Relaxed point defects in TlIn5GaO9F3 (P1)

Each is one defect in a periodic cell, named by the atoms that it adds and removes. Nearby atoms may have rearranged, and its site needn't be the most stable one. Unless it was free, the lattice is the bulk crystal's, which may come from another functional.

One F vacancy (F11Ga4In20O36Tl4, charge +1), loosely relaxed in r2SCAN+rVV10:
75
Lattice="-7.1839 -1.1517 6.0585 -7.2073 6.1412 -0.0369 -3.4007 -11.208 -6.1255" pbc="T T T"
Ga -10.433 -5.122 -6.046
In -6.343 -9.403 -5.116
O -7.605 -7.675 -4.875
In -9.506 -7.687 -4.092
In -3.236 -7.62 -4.013
F -10.118 -5.404 -4.047
In -12.74 -6.163 -3.689
In -6.478 -6.205 -3.667
O -5.241 -7.912 -3.579
O -6.386 -10.393 -3.303
O -7.275 -4.252 -3.327
O -8.308 -6.63 -2.518
O -10.363 -3.064 -2.476
O -9.283 -0.443 -2.505
O -9.404 -9.182 -2.439
O -4.108 -3.019 -2.397
In -9.103 -4.692 -2.153
In -8.194 -10.827 -2.121
In -2.859 -4.636 -2.103
In -11.422 -9.233 -1.89
F -11.811 -5.517 -1.753
In -12.37 -3.098 -1.837
In -6.118 -3.074 -1.805
F -5.551 -5.52 -1.727
F -6.518 0.701 -1.717
O -14.179 -3.384 -0.891
O -7.937 -3.377 -0.877
O -8.871 2.843 -0.877
Tl -14.755 -7.78 -0.747
Tl -8.546 -7.733 -0.674
Tl -9.497 -1.569 -0.673
Tl -3.263 -1.52 -0.661
O -9.656 -5.537 -0.207
O -15.998 -5.381 -0.181
O -11.762 -1.792 -0.213
O -5.539 -1.772 -0.161
O -10.606 0.707 -0.193
O -4.361 0.681 -0.169
O -6.453 4.353 -0.195
O -10.84 -8.046 -0.143
Ga -11.412 -6.207 0.091
Ga -12.355 -0.008 0.092
Ga -6.13 0.009 0.121
O -13.278 -6.473 0.436
O -7.009 -6.453 0.493
O -7.984 -0.277 0.476
O -1.628 -0.026 0.588
F -11.97 -4.336 0.654
F -5.729 -4.299 0.695
F -6.682 1.858 0.715
In -14.359 -4.397 0.934
In -8.128 -4.404 0.941
In -9.08 1.795 0.931
O -15.746 -2.702 1.211
O -9.477 -2.682 1.233
O -10.417 3.579 1.209
In -11.395 -2.679 1.984
In -5.146 -2.627 2.004
F -11.116 -6.55 2.072
F -12.041 -0.394 2.061
F -5.82 -0.345 2.103
In -14.621 -1.184 2.398
In -8.372 -1.159 2.417
O -13.395 -2.846 2.556
O -7.134 -2.809 2.603
O -8.112 3.377 2.586
O -9.186 0.807 2.745
O -8.233 -5.375 2.76
O -10.197 -1.587 3.579
O -12.215 1.985 3.634
O -11.203 4.588 3.585
In -10.991 0.348 3.932
In -14.241 1.92 4.212
F -7.469 -0.401 4.399
O -9.782 1.625 5.245
